Relaxed structures from a DFT study of randomly placed N vacancies in HfN (Fm-3m); 5.8 per 100 lattice sites, or 12% of the N sites

They can include metastable forms, forms that only their symmetry keeps from distorting, and reference structures, such as a clean host or a free molecule. Many lattices were held, and may come from another functional. Learned potentials proposed many of the starting structures, and made any amorphous part.

A periodic cell (104 Hf and 92 N atoms), relaxed in PBEsol with the lattice free:
196
Lattice="6.7235 -8.9759 6.7303 -11.2065 -6.7309 0.0023 4.486 -6.7326 -11.2217" pbc="T T T"
N -4.481 -15.704 -8.971
N -2.259 -13.451 -8.979
Hf -4.493 -13.44 -8.975
N -4.469 -11.221 -8.977
Hf -2.235 -11.233 -8.991
N 0.005 -11.216 -8.972
Hf 2.25 -11.249 -9.017
N -2.251 -8.993 -8.988
Hf 0.012 -9.014 -8.99
N 2.252 -8.989 -8.979
Hf 4.48 -8.976 -8.987
Hf 2.298 -6.702 -8.987
N 4.499 -6.749 -8.986
Hf -0.004 -13.473 -8.928
Hf 2.249 -13.48 -6.755
Hf -2.239 -8.966 -6.751
Hf -2.231 -17.961 -6.723
N 0.022 -17.943 -6.738
Hf -4.5 -15.696 -6.731
Hf 0.029 -15.707 -6.74
N 2.231 -15.719 -6.736
N -4.481 -13.46 -6.732
N 0.025 -13.452 -6.716
Hf 6.687 -13.47 -6.74
Hf -2.237 -13.428 -6.745
N 4.48 -13.449 -6.722
Hf -4.461 -11.218 -6.731
N -2.244 -11.218 -6.74
Hf 0.003 -11.223 -6.746
N 2.242 -11.214 -6.74
Hf 4.497 -11.228 -6.73
N 6.721 -11.211 -6.744
N -4.472 -8.967 -6.722
N 0.002 -8.987 -6.716
Hf 2.233 -8.952 -6.745
N 4.49 -8.979 -6.731
Hf 4.481 -6.762 -6.719
Hf 0.007 -6.723 -6.708
N 2.236 -6.742 -6.737
Hf 2.211 -4.502 -6.726
Hf 6.76 -15.704 -4.553
Hf 2.267 -20.192 -4.488
N 6.719 -17.961 -4.488
N -2.25 -17.946 -4.472
Hf -0.032 -17.929 -4.52
N 2.252 -17.94 -4.494
Hf 4.502 -17.948 -4.488
N -4.498 -15.708 -4.49
Hf -2.238 -15.707 -4.454
N 0.016 -15.716 -4.485
Hf 2.235 -15.721 -4.484
N 4.481 -15.715 -4.483
N 8.965 -15.719 -4.473
Hf -4.482 -13.464 -4.499
Hf -0.011 -13.478 -4.486
N 2.254 -13.462 -4.496
Hf 4.504 -13.481 -4.485
N 6.717 -13.457 -4.49
Hf 8.922 -13.469 -4.465
N -2.254 -13.448 -4.483
N -4.476 -11.223 -4.492
Hf -2.241 -11.214 -4.481
N -0.001 -11.221 -4.493
Hf 2.232 -11.21 -4.473
N 4.487 -11.213 -4.479
Hf 6.758 -11.229 -4.511
N -6.719 -8.966 -4.464
Hf -4.473 -8.978 -4.479
N -2.24 -8.986 -4.499
Hf 0 -8.95 -4.466
N 2.243 -8.986 -4.504
Hf 4.476 -8.944 -4.482
N -4.493 -6.733 -4.495
Hf -2.248 -6.743 -4.531
N 0.002 -6.731 -4.504
Hf 2.256 -6.724 -4.535
N 4.502 -6.731 -4.485
N 2.229 -4.481 -4.491
Hf -6.735 -11.229 -4.432
Hf 0 -4.508 -4.447
Hf -2.212 -17.987 -2.255
N 0.012 -17.935 -2.253
Hf -4.48 -15.705 -2.266
Hf -0.006 -15.715 -2.253
Hf 4.46 -15.702 -2.251
N -0.003 -13.475 -2.264
N 4.47 -13.446 -2.253
Hf 6.729 -13.429 -2.255
Hf -4.48 -11.204 -2.259
Hf 0.008 -11.219 -2.267
N 2.248 -11.211 -2.251
N -4.49 -8.992 -2.256
N -0.002 -8.99 -2.283
Hf -4.501 -6.745 -2.266
Hf 0.001 -6.73 -2.257
Hf 4.508 -6.735 -2.26
N 0.002 -4.476 -2.258
Hf -0.008 -20.198 -2.246
Hf 2.226 -17.979 -2.246
N -2.237 -15.715 -2.235
N 2.236 -15.711 -2.239
N -4.476 -13.461 -2.238
Hf -2.222 -13.453 -2.238
Hf 2.227 -13.452 -2.231
N 8.953 -13.458 -2.243
N -6.719 -11.206 -2.229
N -2.247 -11.208 -2.245
Hf 4.469 -11.218 -2.242
N 6.726 -11.218 -2.244
N -8.97 -8.976 -2.242
Hf -6.71 -8.966 -2.24
Hf -2.227 -8.992 -2.202
Hf 2.219 -9 -2.221
N 4.49 -8.994 -2.246
N -6.738 -6.727 -2.243
Hf -2.239 -4.543 -2.207
Hf 2.228 -4.47 -2.238
Hf 0.012 -2.247 -2.248
Hf 0.007 -8.932 -0.059
N -2.249 -17.941 -0.006
Hf -0.002 -17.944 0.014
N -4.493 -15.711 0.007
Hf -2.239 -15.709 0
N 0.003 -15.714 -0.001
Hf 2.247 -15.713 0.002
N 4.482 -15.712 -0.002
Hf -4.473 -13.469 0.013
N -2.254 -13.47 0
Hf 0.003 -13.491 -0.013
N 2.26 -13.475 0.016
Hf 4.479 -13.476 -0.008
N 6.719 -13.449 0.018
Hf -6.745 -11.224 0.001
N -4.474 -11.213 0.005
Hf -2.235 -11.201 0.012
Hf 2.248 -11.206 0.007
N 4.479 -11.216 0.001
Hf 6.74 -11.227 0.012
Hf -8.964 -8.981 0.018
N -6.725 -8.99 -0.007
Hf -4.461 -8.985 -0.004
N -2.242 -8.988 0.005
N 2.249 -8.98 0.015
Hf 4.449 -8.96 -0.006
N -8.969 -6.744 -0.001
Hf -6.759 -6.736 0.02
Hf -2.212 -6.745 0.039
Hf 2.265 -6.734 0.034
N 4.498 -6.729 0.013
N -6.727 -4.479 -0.003
Hf -4.453 -4.464 -0.023
N -2.233 -4.474 0.02
Hf -0.008 -4.468 -0.037
N 2.246 -4.47 0.02
Hf -2.255 -2.238 0.031
N 0.005 -2.239 0.006
Hf -2.24 -17.973 2.238
N -2.251 -15.714 2.234
N -4.468 -13.458 2.231
N 4.491 -13.469 2.233
Hf -2.231 -13.449 2.236
N -6.721 -11.207 2.23
N 2.245 -11.223 2.247
Hf 4.471 -11.226 2.215
N 6.731 -11.22 2.238
Hf -6.713 -8.957 2.202
N -4.469 -8.987 2.245
Hf -2.269 -8.96 2.202
Hf 2.278 -8.969 2.248
N 4.48 -8.979 2.222
N 2.247 -6.723 2.25
Hf 4.467 -6.73 2.216
Hf 2.248 -4.51 2.249
Hf -4.508 -15.699 2.284
Hf 0.012 -15.711 2.254
N 0.005 -13.483 2.259
Hf 2.254 -13.453 2.262
Hf -4.484 -11.211 2.275
N -2.254 -11.22 2.256
Hf 0.008 -11.25 2.258
N -2.246 -6.725 2.266
Hf 0.006 -6.699 2.272
N 0.007 -4.48 2.253
Hf -4.469 -13.462 4.442
N -4.466 -15.717 4.479
Hf -2.263 -15.684 4.489
N -2.228 -13.457 4.468
Hf 0.017 -13.467 4.491
N 2.229 -13.466 4.47
Hf -2.248 -11.23 4.482
N 0.004 -11.23 4.492
Hf 2.223 -11.224 4.486
Hf 0.006 -8.972 4.536
N 2.238 -8.985 4.477
Hf 4.492 -8.951 4.509
Hf 6.687 -8.992 6.693

A periodic cell (104 Hf and 92 N atoms), relaxed in PBEsol with the lattice free:
196
Lattice="-11.201 -0.0065 -6.7183 -4.4905 8.9794 8.9831 4.4989 8.9805 -8.98" pbc="T T T"
N -6.706 8.969 -13.461
Hf -4.442 8.97 -13.444
N -6.707 6.736 -11.203
Hf -4.461 6.71 -11.228
N -8.941 8.983 -11.215
Hf -6.717 8.979 -11.2
N -4.467 8.963 -11.206
Hf -2.219 8.973 -11.222
N 0.018 8.979 -11.202
N -6.719 11.222 -11.218
Hf -4.457 11.219 -11.2
Hf -8.936 4.471 -8.969
Hf -6.751 6.705 -8.982
N -4.475 6.735 -8.969
Hf -2.207 6.718 -8.962
Hf -8.95 8.954 -8.987
N -6.71 8.964 -8.959
Hf -4.441 9.002 -8.966
N -2.223 8.951 -8.981
Hf 0.004 8.989 -8.971
N 2.251 8.985 -8.973
N -8.937 11.226 -8.956
Hf -6.7 11.216 -8.965
N -4.486 11.218 -8.964
Hf -2.236 11.219 -9.018
Hf -8.974 13.455 -8.972
N -6.719 13.479 -8.961
N -6.718 4.497 -8.945
N -8.942 6.732 -8.945
Hf -8.991 6.734 -6.755
N 2.264 6.744 -6.754
Hf -8.976 2.244 -6.748
N -6.73 2.242 -6.715
Hf -11.194 4.475 -6.68
N -8.935 4.485 -6.721
Hf -6.718 4.482 -6.747
N -4.48 4.492 -6.721
Hf -2.262 4.479 -6.73
N -11.204 6.727 -6.7
N -6.71 6.729 -6.726
Hf -4.443 6.723 -6.72
N -2.234 6.727 -6.739
Hf 0.021 6.746 -6.734
Hf -2.218 8.923 -6.722
Hf 2.224 8.95 -6.702
Hf -11.2 8.984 -6.702
N -8.941 8.98 -6.701
Hf -6.717 8.977 -6.727
N -4.486 8.962 -6.73
N 0.011 8.98 -6.741
N -11.19 11.227 -6.697
Hf -8.981 11.214 -6.735
N -6.707 11.225 -6.725
Hf -4.464 11.232 -6.713
Hf 0.022 11.239 -6.728
N 2.258 11.212 -6.732
N -8.941 13.463 -6.718
Hf -6.673 13.471 -6.709
N -4.475 13.466 -6.734
Hf -2.238 13.504 -6.749
N -11.19 15.711 -6.712
Hf -8.94 15.707 -6.709
N -6.714 15.706 -6.733
Hf -11.197 2.244 -4.477
N -8.972 2.238 -4.481
Hf -6.737 2.231 -4.483
N -4.471 2.239 -4.49
N -11.223 4.489 -4.464
Hf -8.966 4.484 -4.475
N -6.707 4.486 -4.482
Hf -4.45 4.485 -4.491
N -2.257 4.485 -4.488
Hf -0.024 4.483 -4.472
Hf -11.181 6.731 -4.473
N -8.947 6.734 -4.492
Hf -6.739 6.735 -4.474
N -4.479 6.737 -4.48
Hf -2.243 6.726 -4.468
Hf 2.236 6.757 -4.477
N -11.214 8.961 -4.486
Hf -8.986 8.989 -4.455
N -6.708 8.971 -4.477
Hf -4.421 9.003 -4.483
N -2.232 8.954 -4.489
Hf -0.017 9.04 -4.507
Hf -11.213 11.231 -4.497
N -8.938 11.218 -4.497
Hf -6.699 11.218 -4.483
N -4.487 11.204 -4.479
Hf -2.217 11.171 -4.46
N 0.018 11.233 -4.497
Hf 2.216 11.213 -4.465
Hf -4.463 13.409 -4.481
Hf 0.017 13.446 -4.489
N -11.193 13.478 -4.495
N -6.721 13.457 -4.476
N -8.969 15.709 -4.482
Hf -6.737 15.718 -4.489
Hf -8.972 13.454 -4.443
Hf -11.231 15.685 -4.438
Hf -8.926 11.219 -2.257
Hf -0.013 15.701 -2.267
N -6.707 2.241 -2.248
Hf -4.461 2.242 -2.232
N -2.251 2.22 -2.236
Hf 0.002 2.235 -2.222
Hf -11.18 4.476 -2.233
N -8.964 4.503 -2.226
Hf -6.747 4.483 -2.228
N -4.487 4.494 -2.235
Hf -2.244 4.483 -2.245
N -11.224 6.732 -2.221
N -6.709 6.73 -2.229
Hf -4.452 6.733 -2.245
N -2.248 6.727 -2.235
Hf 0.02 6.699 -2.232
Hf -8.974 6.758 -2.234
Hf -2.241 8.938 -2.242
Hf -11.181 8.963 -2.211
N -8.94 8.972 -2.242
Hf -6.735 8.988 -2.231
N -4.49 8.959 -2.238
N -6.693 11.22 -2.244
Hf -4.483 11.24 -2.248
Hf 0.02 11.276 -2.245
Hf -11.16 13.464 -2.21
N -8.927 13.476 -2.235
Hf -6.706 13.465 -2.23
N -4.49 13.475 -2.24
Hf -2.237 13.516 -2.227
N 0.021 13.489 -2.225
N -6.718 15.713 -2.222
Hf -4.454 15.698 -2.228
N -2.222 15.737 -2.208
Hf -4.472 13.454 -0.057
Hf -0.001 0.013 -0.009
N -4.469 2.239 -0.005
N -0.004 2.231 0.012
Hf -2.232 2.263 -0.017
Hf -8.946 4.455 0.036
N -6.711 4.51 -0.002
Hf -4.491 4.47 0.02
N -2.262 4.499 0.016
N -13.452 6.735 0.032
N -8.965 6.735 0.025
Hf -6.732 6.743 0.021
N -4.472 6.729 0.007
Hf -2.209 6.733 -0.03
Hf -11.197 6.753 0.028
Hf -13.445 9.011 -0.008
N -11.221 8.964 0.03
Hf -8.975 8.972 0.001
N -6.704 8.969 0.014
Hf -4.459 8.999 -0.003
N -2.246 8.967 0.021
N -13.445 11.203 0.042
Hf -11.253 11.225 0.031
Hf -6.668 11.234 0.021
N -4.473 11.213 0.013
Hf -8.971 13.471 -0.005
N -6.72 13.484 0.006
N -2.233 13.476 0.01
Hf -0.013 13.458 -0.003
N -4.47 15.725 -0.005
Hf -2.244 15.701 0.018
Hf -2.23 11.227 0.059
N -4.477 4.501 2.237
Hf -2.263 4.489 2.242
Hf -8.956 6.716 2.246
N -2.237 6.747 2.243
N -6.722 6.759 2.231
N -8.967 8.973 2.246
N -4.483 8.968 2.235
Hf -4.48 11.219 2.228
N -2.239 11.215 2.237
Hf -4.506 6.719 2.267
N -13.446 8.972 2.262
Hf -11.197 8.971 2.251
Hf -6.734 8.995 2.262
Hf -2.237 9.013 2.26
Hf -8.942 11.223 2.281
N -6.717 11.209 2.251
Hf -2.22 13.466 2.251
N -2.243 4.489 4.485
N -4.472 6.741 4.489
Hf -2.255 6.739 4.507
Hf -6.685 6.77 4.488
Hf -4.497 8.944 4.507
N -11.214 8.985 4.498
Hf -8.974 9.01 4.495
N -6.73 8.991 4.488
N -2.244 8.973 4.479
Hf -6.742 11.239 4.496
Hf -2.298 11.229 4.496
Hf -6.73 8.98 6.713
N -4.488 8.966 6.759

A periodic cell (104 Hf and 92 N atoms), relaxed in PBEsol with the lattice free:
196
Lattice="0.0019 -8.9746 8.9612 -4.4912 8.9913 8.9769 -13.4615 -2.2433 -2.2428" pbc="T T T"
Hf -13.456 -4.462 -0.003
N -13.465 -2.245 0.011
Hf -11.228 -2.23 -0.014
N -9.004 -2.24 0.006
Hf -6.707 -2.217 -0.014
Hf -13.45 0.016 0.046
N -11.228 -0.027 -0.01
Hf -9.018 -0.011 0.018
Hf -4.445 0 0.03
N -2.243 -0.007 0.009
Hf -11.199 -4.532 2.191
Hf -13.458 -2.245 2.226
N -11.218 -2.247 2.244
Hf -8.958 -2.235 2.217
N -6.729 -2.244 2.25
Hf -4.506 -2.236 2.225
N -2.248 -2.237 2.231
Hf -11.2 0.005 2.219
Hf -2.24 -0.002 2.233
Hf -4.504 2.236 2.23
Hf -13.465 -6.732 2.261
N -13.466 -4.475 2.255
N -8.98 -4.456 2.275
N -13.466 -0.009 2.258
N -8.981 -0.014 2.273
Hf -6.762 0.025 2.266
N -4.482 0.004 2.256
N -6.725 2.253 2.264
N -13.459 -6.724 4.476
Hf -11.219 -6.743 4.493
N -8.975 -6.731 4.475
Hf -6.721 -6.738 4.489
Hf -13.456 -4.487 4.491
N -11.222 -4.487 4.484
Hf -8.976 -4.484 4.491
N -6.731 -4.489 4.463
Hf -4.489 -4.484 4.487
N -2.252 -4.488 4.488
N -13.456 -2.232 4.48
Hf -11.205 -2.229 4.504
N -8.973 -2.237 4.477
Hf -6.731 -2.243 4.451
N -4.483 -2.245 4.471
Hf -2.257 -2.247 4.476
N -15.704 0.006 4.492
Hf -13.457 0.021 4.489
N -11.217 -0.006 4.494
Hf -8.969 0.017 4.478
N -6.741 0.008 4.47
Hf -4.511 0.003 4.492
N -2.246 0 4.49
Hf -11.222 2.248 4.534
N -4.476 2.247 4.479
Hf -2.249 2.245 4.474
Hf -15.705 2.254 4.494
N -13.476 2.254 4.508
N -8.972 2.252 4.483
Hf -6.732 2.261 4.452
N -11.213 4.509 4.499
Hf -8.978 4.491 4.482
Hf -4.512 4.483 4.508
Hf -11.149 -8.953 6.744
N -8.977 -8.986 6.701
Hf -6.78 -8.952 6.732
Hf -13.447 -6.67 6.737
N -11.217 -6.737 6.699
N -6.724 -6.719 6.7
Hf -4.486 -6.706 6.738
N -2.236 -6.72 6.713
Hf -6.755 -4.55 6.741
N -13.468 -4.489 6.708
Hf -11.205 -4.496 6.745
N -8.972 -4.48 6.695
N -4.482 -4.494 6.725
Hf -2.236 -4.498 6.715
Hf -13.443 -2.259 6.721
N -11.212 -2.226 6.713
Hf -4.459 -2.238 6.731
N -2.24 -2.243 6.726
N -13.465 0.003 6.701
Hf -11.226 0.016 6.748
N -8.985 0.007 6.714
Hf -6.728 0.002 6.732
N -4.474 0.008 6.713
Hf -2.252 0.006 6.74
N -15.706 2.25 6.714
N -11.209 2.246 6.72
Hf -13.445 2.274 6.732
Hf -4.462 2.258 6.748
N -13.471 4.519 6.696
Hf -11.229 4.497 6.735
N -8.97 4.514 6.7
Hf -6.73 4.545 6.744
N -4.474 4.511 6.724
Hf -4.493 6.74 6.741
Hf -8.97 -6.719 6.751
Hf -9.032 -2.262 6.752
Hf -15.698 0.023 6.758
Hf -9.028 2.277 6.751
Hf -15.692 4.476 6.772
Hf -13.432 6.741 6.769
Hf -9.005 6.712 6.765
Hf -11.258 -6.769 8.931
Hf -4.499 0.024 8.946
Hf -4.507 4.49 8.923
N -13.485 -6.737 8.954
Hf -6.68 -6.7 8.956
N -4.478 -6.709 8.978
Hf -2.299 -6.736 8.954
Hf -13.491 -4.533 8.972
Hf -8.945 -4.455 8.965
N -6.715 -4.48 8.967
Hf -4.498 -4.483 8.956
N -2.257 -4.478 8.96
Hf -15.728 -2.24 8.967
Hf -11.186 -2.207 8.957
N -8.968 -2.213 8.971
Hf -6.739 -2.244 8.988
N -4.48 -2.237 8.975
Hf -2.236 -2.231 8.982
N -15.714 0.004 8.969
Hf -13.474 0.009 8.962
N -11.192 0.01 8.974
Hf -8.953 0.015 8.956
N -6.725 0.008 8.983
N -2.251 0.019 8.965
Hf -11.18 2.226 8.969
N -8.97 2.238 8.978
N -4.481 2.247 8.979
Hf -15.696 2.257 8.964
Hf -6.733 2.27 8.999
N -15.715 4.539 8.972
Hf -13.5 4.531 8.975
Hf -8.93 4.499 8.96
N -6.739 4.52 8.989
N -8.961 6.74 8.999
N -4.491 6.746 8.973
Hf -6.749 6.75 8.961
Hf -4.502 8.948 8.984
Hf -13.479 -6.71 11.189
Hf -8.945 -6.714 11.193
N -2.254 -6.727 11.201
Hf -15.676 -4.475 11.182
N -13.47 -4.486 11.236
N -8.979 -4.473 11.233
Hf -6.766 -4.496 11.189
N -4.49 -4.475 11.221
Hf -2.225 -4.488 11.203
Hf -11.224 -4.446 11.177
Hf -13.439 -2.265 11.192
Hf -9 -2.27 11.183
N -2.254 -2.261 11.206
N -15.717 -2.224 11.229
N -11.21 -2.211 11.237
N -6.728 -2.222 11.212
Hf -4.479 -2.227 11.197
Hf -15.68 0.037 11.177
N -13.463 0.006 11.234
Hf -11.246 0.022 11.185
N -8.98 0.001 11.216
Hf -6.735 0.033 11.211
N -4.486 0.009 11.208
N -15.707 2.249 11.246
N -11.209 2.237 11.243
Hf -4.484 2.219 11.206
Hf -13.449 2.281 11.181
Hf -8.992 2.275 11.194
N -6.746 2.253 11.221
Hf -11.239 4.475 11.211
N -8.982 4.518 11.227
Hf -6.786 4.495 11.218
Hf -13.452 -4.481 13.439
N -6.735 -4.462 13.434
N -2.251 -4.481 13.445
Hf -15.711 -2.217 13.449
N -13.47 -2.229 13.44
N -8.982 -2.237 13.439
N -15.7 0.012 13.446
Hf -8.968 0.019 13.441
N -6.727 0.012 13.448
N -8.979 2.271 13.439
N -15.708 -4.463 13.454
Hf -11.207 -2.223 13.463
Hf -6.753 -2.226 13.473
N -4.482 -2.231 13.452
Hf -13.465 0.014 13.452
N -11.23 0.013 13.454
Hf -4.498 0.025 13.467
Hf -6.745 2.259 13.471
N -4.489 2.251 13.457
N -15.694 -2.238 15.682
N -11.224 -2.229 15.673
N -6.732 -2.23 15.691
Hf -6.687 0.029 15.702
N -4.477 0.005 15.698
Hf -4.484 2.263 15.657
